Relaxed point defects in Sr5Ga6O14 (P21/c)

Each is one defect in a periodic cell, named by the atoms that it adds and removes. Nearby atoms may have rearranged, and its site needn't be the most stable one. Unless it was free, the lattice is the bulk crystal's, which may come from another functional.

Ni in place of one Ga atom (Ga23NiO56Sr20, charge -1, atomic moments summing to 1.9 μB), loosely relaxed in r2SCAN:
100
Lattice="8.1558 -8.1909 -0.0025 -8.1558 -8.1909 0.0025 -7.7157 0 -10.8826" pbc="T T T"
Sr -12.569 -10.261 -10.851
Sr -4.402 -10.289 -10.875
Sr -7.696 -8.159 -10.866
Sr -9.03 -11.523 -10.552
Sr -9.048 -3.368 -10.544
O -8.634 -14.075 -9.867
O -8.637 -5.902 -9.852
O -11.147 -11.801 -9.542
O -3.013 -11.797 -9.526
O -5.01 -14.227 -9.384
O -11.229 -8.273 -9.417
O -3.061 -8.267 -9.442
O -5.032 -6.043 -9.402
O -5.905 -8.867 -9.247
O -5.937 -0.652 -9.244
O -6.463 -11.659 -9.148
O -8.616 -9.655 -9.122
O -0.469 -9.696 -9.096
O -6.42 -3.452 -9.113
Ga -12.812 -7.696 -8.578
Ga -4.638 -7.695 -8.595
Ga -6.968 -10.068 -8.296
Ga -6.966 -1.87 -8.276
Ga -10.016 -8.883 -8.17
Ga -1.866 -8.89 -8.189
Ga -5.623 -12.984 -8.136
Ga -0.517 -5.959 -8.055
Ga -5.613 -4.802 -8.135
Ga -8.693 -5.954 -8.038
Ga -2.858 -11.777 -7.725
Ga -2.825 -3.599 -7.743
O -7.022 -13.783 -7.222
O -9.195 -7.542 -7.175
O -1.034 -7.549 -7.2
O -7.041 -5.551 -7.217
O -9.737 -4.752 -7.073
O -1.554 -4.756 -7.082
O -4.433 -12.359 -6.887
O -10.615 -10.136 -6.933
O -2.482 -10.119 -6.93
O -4.402 -4.184 -6.894
O -4.51 -15.921 -6.78
O -4.481 -7.664 -6.799
O -7.031 -9.985 -6.494
O 1.135 -9.993 -6.462
Sr 1.528 -7.454 -5.783
Sr -6.603 -7.427 -5.809
Sr -3.083 -14.399 -5.456
Sr -3.098 -6.131 -5.457
Sr -7.867 -12.273 -5.396
Sr 0.217 -12.275 -5.436
Sr -4.577 -2.023 -5.397
Sr -4.668 -10.198 -5.35
Sr -1.11 -8.924 -5.106
Sr -9.138 -8.97 -5.043
O -8.813 -6.368 -4.422
O -0.693 -6.401 -4.409
O -3.206 -8.648 -4.099
O -3.166 -0.458 -4.118
O -3.249 -12.262 -3.988
O 2.91 -6.262 -3.955
O -3.331 -3.996 -3.977
O -6.089 -11.611 -3.88
O -5.242 -6.223 -3.942
O 1.999 -11.603 -3.79
O -6.615 -8.835 -3.828
O -0.688 -10.784 -3.676
O 1.473 -8.819 -3.68
O -0.687 -2.675 -3.708
Ga -4.881 -12.765 -3.172
Ga -4.891 -4.58 -3.116
Ga -2.074 -11.601 -2.753
Ga 0.952 -10.403 -2.825
Ga -5.862 -7.545 -2.757
Ga -2.071 -3.386 -2.767
Ni -7.162 -10.425 -2.72
Ga 2.291 -7.47 -2.687
Ga -0.73 -14.511 -2.613
Ga -0.774 -6.328 -2.597
Ga -3.072 -8.701 -2.3
Ga 5.086 -8.679 -2.316
O -1.199 -12.91 -1.752
O -7.251 -6.761 -1.783
O 0.887 -6.683 -1.767
O -1.821 -15.68 -1.654
O -1.371 -4.78 -1.731
O -1.782 -7.566 -1.628
O -2.71 -10.366 -1.506
O -4.651 -8.112 -1.469
O 3.503 -8.116 -1.463
O -2.698 -2.141 -1.505
O 3.431 -4.583 -1.363
O -4.769 -4.542 -1.311
O 0.88 -10.465 -1.011
O 0.798 -2.337 -0.881
Sr 1.305 -4.787 -0.366
Sr 1.272 -13.083 -0.334
Sr -3.339 -6.124 -0.06
Sr -0.027 -0.092 -0.056
Sr 4.826 -6.116 -0.045

Ni in place of one Ga atom (Ga23NiO56Sr20, charge +1, atomic moments summing to 3.7 μB), relaxed in r2SCAN:
100
Lattice="8.1558 -8.1909 -0.0025 -8.1558 -8.1909 0.0025 -7.7157 0 -10.8826" pbc="T T T"
Sr -4.384 -10.249 -10.871
Sr -9.075 -3.361 -10.565
Sr -9.027 -11.54 -10.53
O -8.605 -14.113 -9.866
O -8.627 -5.883 -9.86
O -11.148 -11.811 -9.539
O -3.021 -11.809 -9.539
O -4.994 -14.219 -9.372
O -11.268 -8.276 -9.423
O -3.057 -8.274 -9.434
O -5.034 -6.06 -9.394
O -5.906 -8.883 -9.235
O -5.95 -0.631 -9.226
O -6.502 -11.665 -9.112
O -0.45 -9.702 -9.109
O -8.628 -9.643 -9.111
O -6.365 -3.426 -9.13
Ni -12.855 -7.7 -8.649
Ga -4.641 -7.71 -8.58
Ga -6.979 -10.055 -8.267
Ga -6.989 -1.909 -8.254
Ga -10.036 -8.894 -8.179
Ga -1.856 -8.892 -8.188
Ga -5.642 -12.971 -8.114
Ga -0.512 -5.973 -8.053
Ga -5.609 -4.818 -8.132
Ga -8.694 -5.949 -8.047
Ga -2.849 -11.778 -7.742
Ga -2.84 -3.611 -7.742
O -7.011 -13.811 -7.203
O -1.004 -7.568 -7.197
O -9.28 -7.518 -7.188
O -7.039 -5.572 -7.218
O -1.544 -4.752 -7.091
O -9.716 -4.727 -7.078
O -4.464 -15.819 -6.928
O -4.416 -12.38 -6.884
O -10.684 -10.119 -6.94
O -2.473 -10.126 -6.937
O -4.399 -4.224 -6.88
O -4.493 -7.714 -6.779
O -7.053 -9.98 -6.456
O 1.188 -9.983 -6.454
Sr 1.517 -7.474 -5.758
Sr -6.598 -7.429 -5.762
Sr -3.106 -6.161 -5.468
Sr -3.038 -14.296 -5.446
Sr 0.223 -12.285 -5.426
Sr -4.617 -10.205 -5.401
Sr 0.247 -4.115 -5.431
Sr -4.603 -2.142 -5.329
Sr -9.228 -8.932 -5.102
Sr -1.126 -8.931 -5.088
O -8.816 -6.364 -4.428
O -0.668 -6.407 -4.43
O -3.229 -0.457 -4.159
O -3.229 -8.664 -4.091
O -3.282 -12.215 -3.977
O 2.91 -6.245 -3.973
O -3.315 -4.016 -3.977
O -5.238 -6.258 -3.92
O -6.132 -11.607 -3.792
O 1.997 -11.644 -3.76
O -0.683 -10.789 -3.671
O -6.687 -8.825 -3.679
O 1.493 -8.838 -3.688
O -0.679 -2.621 -3.689
Ga -4.87 -12.783 -3.141
Ga -4.877 -4.611 -3.104
Ga -7.196 -10.417 -2.832
Ga 0.956 -10.411 -2.82
Ga -2.082 -3.392 -2.762
Ga -2.075 -11.583 -2.741
Ga -5.845 -7.505 -2.67
Ga 2.306 -7.479 -2.704
Ga -0.726 -14.496 -2.615
Ga -0.745 -6.329 -2.614
Ga 5.079 -8.668 -2.353
Ga -3.063 -8.692 -2.292
O -1.222 -12.91 -1.75
O -7.252 -6.717 -1.752
O 0.906 -6.695 -1.781
O -1.273 -4.74 -1.766
O -1.807 -15.696 -1.69
O -1.78 -7.537 -1.641
O -2.697 -10.351 -1.488
O 3.52 -8.101 -1.474
O -2.686 -2.128 -1.529
O -4.634 -8.116 -1.429
O -4.724 -4.568 -1.307
O 3.418 -4.573 -1.341
O 0.902 -10.47 -1.006
O 0.88 -2.294 -1.018
Sr 1.289 -13.009 -0.359
Sr 1.295 -4.837 -0.341
Sr 8.076 -8.21 -0.054
Sr -4.836 -10.308 -0.004
Sr 0.037 -8.183 -0.004
Sr -3.319 -6.131 -0.047
Sr 4.819 -6.124 -0.043

Ni in place of one Ga atom (Ga23NiO56Sr20, charge +3, atomic moments summing to 3.6 μB), loosely relaxed in r2SCAN:
100
Lattice="8.1558 -8.1909 -0.0025 -8.1558 -8.1909 0.0025 -7.7157 0 -10.8826" pbc="T T T"
Sr -12.598 -10.284 -10.86
Sr -4.411 -10.225 -10.869
Sr -9.066 -3.332 -10.587
Sr -9.029 -11.535 -10.531
O -8.615 -14.092 -9.879
O -8.585 -5.854 -9.862
O -3.038 -11.844 -9.553
O -11.161 -11.755 -9.526
O -3.075 -8.274 -9.457
O -4.993 -14.242 -9.413
O -5.003 -6.006 -9.383
O -11.251 -8.124 -9.319
O -5.92 -8.848 -9.237
O -6.482 -11.645 -9.139
O -0.467 -9.707 -9.103
O -8.644 -9.628 -9.123
O -6.311 -3.338 -9.12
O -6.09 -0.409 -9.026
Ga -4.645 -7.679 -8.609
Ni -12.84 -7.637 -8.611
Ga -6.986 -10.038 -8.285
Ga -1.877 -8.878 -8.204
Ga -7.022 -1.878 -8.206
Ga -5.66 -12.96 -8.135
Ga -10.002 -8.864 -8.132
Ga -0.509 -5.979 -8.066
Ga -5.6 -4.76 -8.123
Ga -8.663 -5.936 -8.045
Ga -2.855 -11.796 -7.743
Ga -2.823 -3.587 -7.723
O -7.004 -13.822 -7.227
O -1.043 -7.556 -7.202
O -9.22 -7.501 -7.158
O -7.012 -5.547 -7.219
O -9.708 -4.722 -7.09
O -1.528 -4.742 -7.114
O -2.539 -10.116 -6.972
O -4.412 -12.436 -6.905
O -10.622 -10.119 -6.918
O -12.601 -7.93 -6.942
O -4.377 -4.205 -6.872
O -4.472 -7.685 -6.798
O -7.036 -9.98 -6.47
O 1.104 -10.005 -6.408
Sr 1.518 -7.492 -5.79
Sr -6.604 -7.417 -5.755
Sr -3.031 -14.338 -5.477
Sr -3.059 -6.114 -5.497
Sr 0.208 -12.297 -5.41
Sr -4.658 -10.268 -5.399
Sr 0.24 -4.118 -5.44
Sr -4.624 -2.133 -5.345
Sr -1.13 -8.951 -5.116
Sr -9.2 -8.944 -5.076
O -8.816 -6.378 -4.426
O -0.664 -6.432 -4.442
O -3.232 -0.438 -4.158
O -3.258 -8.715 -4.078
O -3.28 -12.238 -3.989
O 2.929 -6.267 -3.985
O -3.315 -4.011 -3.997
O -5.182 -6.298 -3.906
O 1.982 -11.678 -3.755
O -6.142 -11.634 -3.784
O -0.701 -10.779 -3.658
O 1.521 -8.858 -3.704
O -6.672 -8.848 -3.676
O -0.677 -2.639 -3.669
Ga -4.87 -12.804 -3.163
Ga -4.864 -4.621 -3.129
Ga -7.194 -10.433 -2.819
Ga 0.955 -10.417 -2.835
Ga -2.09 -3.414 -2.766
Ga -2.079 -11.609 -2.744
Ga -5.847 -7.527 -2.66
Ga 2.305 -7.495 -2.716
Ga -0.726 -14.511 -2.615
Ga -0.739 -6.337 -2.625
Ga -3.07 -8.713 -2.269
Ga 5.076 -8.679 -2.346
O -7.246 -6.718 -1.757
O 0.917 -6.684 -1.797
O -1.305 -4.769 -1.758
O -1.794 -15.725 -1.688
O -1.236 -12.93 -1.744
O -1.769 -7.567 -1.662
O -2.741 -10.387 -1.492
O 3.524 -8.088 -1.474
O -2.719 -2.151 -1.538
O -4.631 -8.126 -1.409
O -4.707 -4.573 -1.321
O 3.425 -4.57 -1.349
O 0.896 -10.473 -1.017
O 0.891 -2.298 -1
Sr 1.273 -12.989 -0.397
Sr 1.289 -4.852 -0.314
Sr 4.846 -6.155 -0.073
Sr -3.265 -6.128 -0.079
Sr 0.04 -8.188 -0.022
Sr 8.079 -8.18 -0.025

Ni in place of one Ga atom (Ga23NiO56Sr20, charge -3), loosely relaxed in r2SCAN:
100
Lattice="8.1558 -8.1909 -0.0025 -8.1558 -8.1909 0.0025 -7.7157 0 -10.8826" pbc="T T T"
Sr -4.42 -10.322 -10.788
Sr -12.495 -10.037 -10.721
Sr -8.006 -8.194 -10.744
Sr -11.29 -6.239 -10.696
Sr -7.339 -16.148 -10.625
Sr -9.255 -11.471 -10.624
Sr -8.982 -3.322 -10.52
O -5.518 -14.524 -9.868
O -10.604 -8.552 -9.922
O -8.629 -5.86 -9.868
O -8.745 -13.934 -9.841
O -2.928 -11.823 -9.519
O -3.135 -3.653 -9.521
O -3.114 -8.315 -9.422
O -5.027 -6.055 -9.367
O -0.396 -9.573 -9.154
O -5.993 -8.855 -9.214
O -6.063 -11.71 -9.129
O -6.636 -3.554 -9.093
O -8.518 -10.007 -8.955
O -5.721 -0.813 -9.04
Ga -4.691 -7.727 -8.579
Ga -6.829 -10.254 -8.251
Ga -9.988 -8.981 -8.283
Ni -13.1 -7.252 -8.311
Ga -1.827 -8.868 -8.225
Ga -6.939 -1.891 -8.242
Ga -5.459 -13.254 -8.133
Ga -8.706 -5.957 -8.06
Ga -5.679 -4.822 -8.133
Ga -0.573 -5.846 -8.027
Ga -2.853 -11.775 -7.712
Ga -2.93 -3.597 -7.726
O -9.167 -7.606 -7.288
O -7.137 -13.545 -7.195
O -1.035 -7.498 -7.232
O -7.047 -5.654 -7.197
O -9.694 -4.736 -7.06
O -10.643 -10.141 -6.959
O -2.425 -10.094 -6.958
O -1.704 -4.767 -7.011
O -4.523 -4.139 -6.874
O -4.408 -12.248 -6.812
O -4.517 -7.714 -6.777
O -4.494 -16.12 -6.632
O 1.004 -10.055 -6.427
O -6.939 -10.041 -6.431
Sr 1.532 -7.349 -5.89
Sr -6.662 -7.554 -5.84
Sr -3.217 -14.344 -5.66
Sr -4.664 -1.914 -5.481
Sr -7.982 -12.211 -5.405
Sr -4.589 -10.219 -5.379
Sr -3.122 -6.193 -5.427
Sr -7.868 -4.148 -5.424
Sr -9.363 -8.894 -5.154
Sr -1.023 -8.922 -5.145
O -8.919 -6.444 -4.428
O -0.655 -6.359 -4.413
O -3.162 -8.598 -4.153
O -3.326 -12.204 -4.036
O -5.287 -6.175 -3.975
O -3.225 -0.551 -4.024
O 2.864 -6.255 -3.95
O -3.221 -4.084 -3.919
O 2.047 -11.559 -3.77
O -6.167 -11.619 -3.744
O -0.674 -10.821 -3.723
O -6.618 -8.809 -3.708
O 1.439 -8.79 -3.725
O -0.679 -2.467 -3.643
Ga -4.875 -12.801 -3.156
Ga -4.852 -4.547 -3.106
Ga -2.1 -11.585 -2.825
Ga -7.168 -10.352 -2.795
Ga 0.948 -10.37 -2.846
Ga 2.286 -7.5 -2.673
Ga -5.88 -7.419 -2.721
Ga -2.022 -3.368 -2.725
Ga -0.811 -14.559 -2.609
Ga -0.698 -6.295 -2.593
Ga -3.078 -8.615 -2.343
Ga 5.111 -8.724 -2.235
O -1.315 -12.929 -1.804
O -7.29 -6.648 -1.825
O -0.995 -4.62 -1.806
O -1.867 -7.399 -1.683
O 0.883 -6.793 -1.682
O -2.736 -10.317 -1.624
O 6.386 -7.567 -1.564
O -4.663 -8.061 -1.51
O -2.716 -2.206 -1.454
O 3.505 -8.147 -1.448
O 3.479 -4.709 -1.374
O -4.776 -4.546 -1.305
O 0.802 -10.426 -1.039
O 1.014 -2.208 -0.988
Sr 1.178 -12.916 -0.379
Sr 1.357 -4.813 -0.365
Sr 4.821 -6.201 -0.01

Ni in place of one Ga atom (Ga23NiO56Sr20, charge -2, atomic moments summing to 1.1 μB), loosely relaxed in r2SCAN:
100
Lattice="8.1558 -8.1909 -0.0025 -8.1558 -8.1909 0.0025 -7.7157 0 -10.8826" pbc="T T T"
Sr -7.636 -8.12 -10.85
Sr -9.043 -11.482 -10.566
Sr -9.036 -3.396 -10.586
O -8.645 -14.052 -9.863
O -8.62 -5.894 -9.851
O -11.153 -11.792 -9.552
O -2.997 -11.772 -9.53
O -4.991 -14.205 -9.381
O -11.218 -8.253 -9.422
O -3.041 -8.264 -9.421
O -5.034 -6.059 -9.386
O -5.944 -0.622 -9.258
O -6.483 -11.663 -9.155
O -5.871 -8.889 -9.237
O -0.454 -9.732 -9.11
O -8.604 -9.625 -9.13
O -6.372 -3.447 -9.111
Ga -12.802 -7.68 -8.592
Ga -4.621 -7.707 -8.572
Ga -6.966 -10.071 -8.294
Ga -6.943 -1.872 -8.292
Ga -10.012 -8.871 -8.169
Ga -1.829 -8.907 -8.195
Ga -5.626 -12.97 -8.135
Ga -5.607 -4.806 -8.123
Ga -0.511 -5.951 -8.05
Ga -8.699 -5.95 -8.037
Ga -2.812 -3.603 -7.752
Ga -2.867 -11.767 -7.728
O -7.007 -13.801 -7.232
O -0.982 -7.568 -7.218
O -9.18 -7.542 -7.167
O -7.06 -5.505 -7.207
O -9.773 -4.772 -7.079
O -1.547 -4.759 -7.071
O -10.632 -10.129 -6.956
O -4.451 -12.312 -6.893
O -2.453 -10.119 -6.922
O -4.384 -4.199 -6.892
O -4.503 -15.916 -6.796
O -4.493 -7.639 -6.777
O -7.027 -9.988 -6.499
O 1.154 -10.002 -6.476
Sr 1.536 -7.489 -5.817
Sr -6.631 -7.375 -5.783
Sr -3.063 -14.449 -5.449
Sr 0.142 -12.234 -5.443
Sr -3.132 -6.088 -5.416
Sr -4.564 -2.066 -5.375
Sr -7.775 -12.319 -5.323
Sr -4.692 -10.161 -5.338
Sr -1.131 -8.874 -5.089
Sr -9.081 -9.051 -5.008
O -0.709 -6.413 -4.401
O -8.803 -6.35 -4.423
O -3.218 -8.616 -4.086
O -3.166 -0.43 -4.141
O -3.206 -12.305 -4.009
O 2.883 -6.249 -3.998
O -3.481 -4.007 -3.962
O -6.595 -8.839 -3.903
O -5.285 -6.256 -3.906
O -0.872 -2.826 -3.873
O -6.037 -11.562 -3.841
O 1.904 -11.625 -3.774
O -0.732 -10.734 -3.664
O 1.462 -8.81 -3.679
Ga -4.854 -12.762 -3.196
Ga -5.002 -4.614 -3.082
Ga 0.913 -10.382 -2.812
Ga -2.155 -3.424 -2.803
Ga -2.085 -11.611 -2.748
Ga -5.865 -7.633 -2.727
Ga 2.287 -7.445 -2.708
Ga -0.72 -14.512 -2.617
Ga -0.785 -6.331 -2.588
Ni -6.829 -10.258 -2.543
Ga -3.06 -8.697 -2.289
Ga 5.078 -8.678 -2.339
O -1.163 -12.898 -1.756
O -7.254 -6.79 -1.78
O 0.897 -6.629 -1.78
O -1.834 -15.672 -1.667
O -1.523 -4.839 -1.738
O -1.708 -7.635 -1.623
O -2.744 -10.38 -1.513
O 3.488 -8.124 -1.486
O -2.712 -2.139 -1.525
O -4.571 -7.988 -1.431
O 3.507 -4.679 -1.395
O -4.837 -4.507 -1.28
O 0.852 -10.432 -0.999
O 0.785 -2.396 -0.818
Sr 1.393 -4.756 -0.377
Sr 1.222 -13.124 -0.305
Sr -3.343 -6.108 -0.09
Sr -0.032 -0.18 -0.128
Sr 3.304 -10.317 -0.017
Sr -4.872 -10.213 -0.012
Sr 4.857 -6.137 -0.021

Ni in place of one Ga atom (Ga23NiO56Sr20, atomic moments summing to 2.8 μB), relaxed in r2SCAN:
100
Lattice="8.1558 -8.1909 -0.0025 -8.1558 -8.1909 0.0025 -7.7157 0 -10.8826" pbc="T T T"
Sr -4.392 -10.261 -10.864
Sr -7.698 -8.168 -10.866
Sr 0.424 -8.193 -10.882
Sr -12.547 -10.223 -10.805
Sr -9.043 -3.372 -10.551
Sr -9.029 -11.529 -10.544
O -8.614 -14.096 -9.864
O -8.625 -5.893 -9.859
O -11.144 -11.82 -9.542
O -3 -11.804 -9.542
O -11.24 -8.303 -9.452
O -5.023 -14.208 -9.398
O -3.063 -8.273 -9.425
O -5.031 -6.056 -9.39
O -5.912 -8.876 -9.229
O -5.951 -0.643 -9.224
O -6.491 -11.658 -9.117
O -8.623 -9.657 -9.109
O -0.46 -9.707 -9.119
O -6.411 -3.451 -9.135
Ni -12.813 -7.683 -8.603
Ga -4.644 -7.708 -8.575
Ga -6.981 -10.062 -8.266
Ga -6.969 -1.883 -8.275
Ga -10.046 -8.89 -8.187
Ga -1.852 -8.904 -8.192
Ga -5.634 -12.99 -8.131
Ga -0.512 -5.974 -8.052
Ga -5.621 -4.811 -8.135
Ga -8.688 -5.961 -8.046
Ga -2.851 -11.784 -7.742
Ga -2.832 -3.616 -7.745
O -7.026 -13.783 -7.2
O -0.999 -7.575 -7.205
O -9.228 -7.541 -7.192
O -7.038 -5.575 -7.212
O -9.728 -4.751 -7.083
O -1.565 -4.78 -7.082
O -4.424 -12.367 -6.892
O -10.625 -10.149 -6.935
O -2.47 -10.131 -6.932
O -4.407 -4.202 -6.892
O -4.463 -15.904 -6.834
O -4.504 -7.711 -6.774
O -7.043 -9.987 -6.452
O 1.146 -10.014 -6.463
Sr 1.551 -7.489 -5.819
Sr -6.621 -7.439 -5.773
Sr -3.084 -14.346 -5.484
Sr -3.115 -6.158 -5.465
Sr 0.216 -12.275 -5.443
Sr -4.615 -10.211 -5.405
Sr 0.234 -4.116 -5.432
Sr -4.598 -2.072 -5.399
Sr -9.243 -8.938 -5.111
Sr -1.097 -8.913 -5.087
O -8.833 -6.384 -4.422
O -0.694 -6.387 -4.42
O -3.219 -8.657 -4.095
O -3.216 -0.476 -4.121
O -3.29 -12.212 -3.996
O 2.904 -6.252 -3.975
O -3.307 -4.002 -3.985
O -5.25 -6.235 -3.932
O -6.138 -11.62 -3.791
O 2.005 -11.61 -3.79
O -0.693 -10.795 -3.674
O -6.66 -8.827 -3.686
O 1.456 -8.82 -3.696
O -0.674 -2.608 -3.678
Ga -4.867 -12.794 -3.151
Ga -4.881 -4.58 -3.123
Ga -7.184 -10.412 -2.832
Ga 0.951 -10.406 -2.831
Ga -2.082 -3.385 -2.758
Ga -2.093 -11.585 -2.748
Ga -5.847 -7.485 -2.682
Ga 2.295 -7.482 -2.707
Ga -0.741 -14.507 -2.61
Ga -0.748 -6.321 -2.605
Ga -3.064 -8.684 -2.295
Ga 5.085 -8.677 -2.32
O -1.247 -12.916 -1.755
O -7.257 -6.71 -1.76
O 0.904 -6.691 -1.771
O -1.26 -4.727 -1.765
O -1.799 -15.707 -1.654
O -1.784 -7.53 -1.635
O -2.707 -10.346 -1.496
O 3.505 -8.113 -1.473
O -2.69 -2.142 -1.508
O -4.635 -8.094 -1.443
O 3.444 -4.606 -1.356
O -4.732 -4.558 -1.324
O 0.895 -10.469 -1.017
O 0.91 -2.283 -1.02
Sr 1.332 -4.816 -0.353
Sr 1.295 -13.022 -0.337
Sr -3.35 -6.138 -0.009
Sr 4.833 -6.124 -0.03

Ni in place of one Ga atom (Ga23NiO56Sr20, charge +2, atomic moments summing to 4.6 μB), loosely relaxed in r2SCAN:
100
Lattice="8.1558 -8.1909 -0.0025 -8.1558 -8.1909 0.0025 -7.7157 0 -10.8826" pbc="T T T"
Sr -4.406 -10.228 -10.866
Sr -9.066 -3.35 -10.576
Sr -9.039 -11.536 -10.53
O -8.603 -14.1 -9.87
O -8.627 -5.876 -9.862
O -11.159 -11.791 -9.53
O -3.034 -11.824 -9.534
O -4.994 -14.209 -9.365
O -11.27 -8.279 -9.423
O -3.056 -8.281 -9.436
O -5.015 -6.047 -9.387
O -5.91 -8.864 -9.231
O -5.945 -0.617 -9.221
O -6.48 -11.645 -9.122
O -0.445 -9.702 -9.106
O -8.63 -9.64 -9.112
O -6.355 -3.416 -9.128
Ni -12.837 -7.683 -8.68
Ga -4.634 -7.702 -8.582
Ga -6.978 -10.043 -8.269
Ga -10.026 -8.895 -8.17
Ga -1.847 -8.88 -8.189
Ga -6.987 -1.907 -8.248
Ga -5.648 -12.943 -8.105
Ga -0.512 -5.963 -8.057
Ga -5.606 -4.809 -8.128
Ga -8.69 -5.947 -8.047
Ga -2.844 -11.779 -7.729
Ga -2.848 -3.599 -7.73
O -7.01 -13.799 -7.21
O -1.002 -7.556 -7.197
O -9.296 -7.509 -7.186
O -7.033 -5.577 -7.221
O -9.707 -4.721 -7.078
O -1.543 -4.738 -7.099
O -4.483 -15.803 -6.962
O -4.409 -12.388 -6.88
O -10.693 -10.106 -6.937
O -2.485 -10.117 -6.946
O -4.4 -4.222 -6.87
O -4.479 -7.713 -6.777
O -7.058 -9.975 -6.457
O 1.194 -9.973 -6.451
Sr 1.504 -7.464 -5.755
Sr -6.597 -7.43 -5.756
Sr -3.085 -6.138 -5.477
Sr -3.03 -14.303 -5.44
Sr 0.225 -12.293 -5.42
Sr -4.642 -10.228 -5.398
Sr 0.238 -4.108 -5.431
Sr -4.615 -2.144 -5.316
Sr -9.227 -8.934 -5.094
Sr -1.12 -8.935 -5.097
O -8.809 -6.368 -4.428
O -0.662 -6.411 -4.436
O -3.235 -0.451 -4.16
O -3.24 -8.675 -4.091
O -3.285 -12.219 -3.977
O 2.916 -6.249 -3.974
O -3.319 -4.017 -3.978
O -5.216 -6.277 -3.914
O -6.139 -11.616 -3.786
O 1.991 -11.662 -3.749
O -0.687 -10.787 -3.671
O -6.686 -8.834 -3.673
O 1.508 -8.849 -3.692
O -0.686 -2.625 -3.679
Ga -4.873 -12.788 -3.143
Ga -4.873 -4.623 -3.109
Ga -7.202 -10.425 -2.826
Ga 0.955 -10.413 -2.824
Ga -2.089 -3.402 -2.759
Ga -2.072 -11.594 -2.744
Ga -5.848 -7.514 -2.665
Ga 2.309 -7.485 -2.708
Ga -0.723 -14.501 -2.615
Ga -0.74 -6.334 -2.62
Ga 5.077 -8.673 -2.353
Ga -3.066 -8.704 -2.287
O -7.248 -6.714 -1.751
O 0.91 -6.696 -1.787
O -1.296 -4.759 -1.759
O -1.801 -15.709 -1.693
O -1.223 -12.917 -1.746
O -1.772 -7.555 -1.654
O -2.711 -10.366 -1.493
O 3.524 -8.093 -1.47
O -2.707 -2.139 -1.528
O -4.631 -8.12 -1.423
O -4.715 -4.582 -1.305
O 3.418 -4.569 -1.338
O 0.9 -10.472 -1.008
O 0.87 -2.305 -1.01
Sr 1.274 -12.996 -0.367
Sr 1.293 -4.855 -0.327
Sr 8.076 -8.205 -0.053
Sr -3.282 -6.151 -0.082
Sr 4.827 -6.141 -0.057
Sr -4.854 -10.318 -0.006
Sr 0.041 -8.193 -0.013

F in place of one O atom (FGa24O55Sr20, charge +1), relaxed in r2SCAN:
100
Lattice="8.1558 -8.1909 -0.0025 -8.1558 -8.1909 0.0025 -7.7157 0 -10.8826" pbc="T T T"
Sr -11.077 -6.185 -10.879
Sr -7.759 -16.191 -10.752
Sr -12.46 -10.293 -10.823
Sr -4.384 -10.194 -10.833
Sr -8.988 -11.604 -10.498
Sr -9.115 -3.404 -10.502
O -8.652 -5.918 -9.879
O -8.654 -14.078 -9.837
O -11.126 -11.846 -9.532
O -3.058 -11.831 -9.542
O -5.083 -14.264 -9.39
O -11.258 -8.314 -9.427
O -3.089 -8.274 -9.428
O -5.025 -6.044 -9.377
O -5.932 -0.704 -9.276
O -0.472 -9.691 -9.162
O -5.958 -8.846 -9.241
O -6.478 -3.468 -9.194
O -6.476 -11.65 -9.12
O -8.633 -9.703 -9.098
Ga -12.836 -7.727 -8.578
Ga -4.671 -7.704 -8.572
Ga -6.981 -10.057 -8.256
Ga -6.987 -1.891 -8.298
Ga -10.036 -8.911 -8.188
Ga -1.871 -8.915 -8.209
Ga -5.653 -13 -8.134
Ga -8.692 -5.978 -8.062
Ga -5.646 -4.785 -8.148
Ga -0.554 -5.97 -8.025
Ga -2.868 -11.812 -7.744
Ga -2.862 -3.614 -7.73
O -7.061 -13.764 -7.2
O -9.217 -7.556 -7.21
O -1.016 -7.59 -7.218
O -7.045 -5.583 -7.234
O -9.733 -4.766 -7.101
O -1.616 -4.796 -7.058
O -2.468 -10.155 -6.956
O -4.435 -12.394 -6.89
O -10.638 -10.149 -6.93
O -4.455 -4.161 -6.901
O -4.511 -15.913 -6.783
O -4.51 -7.752 -6.773
O 1.114 -10.015 -6.489
O -7.043 -9.989 -6.438
Sr -6.631 -7.44 -5.783
Sr 1.534 -7.438 -5.775
Sr -3.125 -14.329 -5.47
Sr -4.581 -10.205 -5.451
Sr -3.109 -6.203 -5.459
Sr -7.93 -4.102 -5.451
Sr 0.168 -4.101 -5.463
Sr -4.626 -2.014 -5.409
Sr -1.075 -8.952 -5.122
Sr -9.305 -8.89 -5.128
O -8.838 -6.382 -4.415
O -0.664 -6.397 -4.436
O -3.189 -8.68 -4.111
O -3.233 -0.464 -4.081
O -3.239 -4.03 -3.987
O -3.287 -12.185 -3.946
O -5.223 -6.248 -3.943
O 2.918 -6.224 -3.912
O -6.13 -11.626 -3.829
O -6.119 -3.449 -3.802
O -0.649 -10.801 -3.674
O 1.545 -8.853 -3.719
O -6.666 -8.769 -3.671
O -0.691 -2.548 -3.678
Ga -4.83 -4.59 -3.155
Ga -4.858 -12.765 -3.106
Ga -7.174 -10.384 -3.028
Ga 1.004 -10.421 -2.85
Ga -2.05 -11.561 -2.731
Ga 2.336 -7.514 -2.698
Ga -5.83 -7.444 -2.659
Ga -2.062 -3.392 -2.734
Ga -0.732 -14.501 -2.603
Ga -0.717 -6.311 -2.624
Ga -3.052 -8.673 -2.312
Ga 5.122 -8.675 -2.29
O 0.897 -6.798 -1.771
O -1.067 -4.656 -1.785
O -1.25 -12.918 -1.741
O -1.842 -7.438 -1.661
O -7.241 -6.682 -1.737
O -1.764 -15.707 -1.621
O -2.614 -10.302 -1.469
O -4.648 -8.158 -1.451
O -2.655 -2.149 -1.482
O 3.549 -8.082 -1.439
O -4.642 -4.605 -1.358
O 3.353 -4.481 -1.302
F 0.948 -2.255 -1.139
O 0.951 -10.478 -1.034
Sr 1.393 -12.956 -0.379
Sr 1.262 -4.977 -0.297
Sr -0.075 -8.281 -0.046
Sr 4.795 -6.095 -0.028
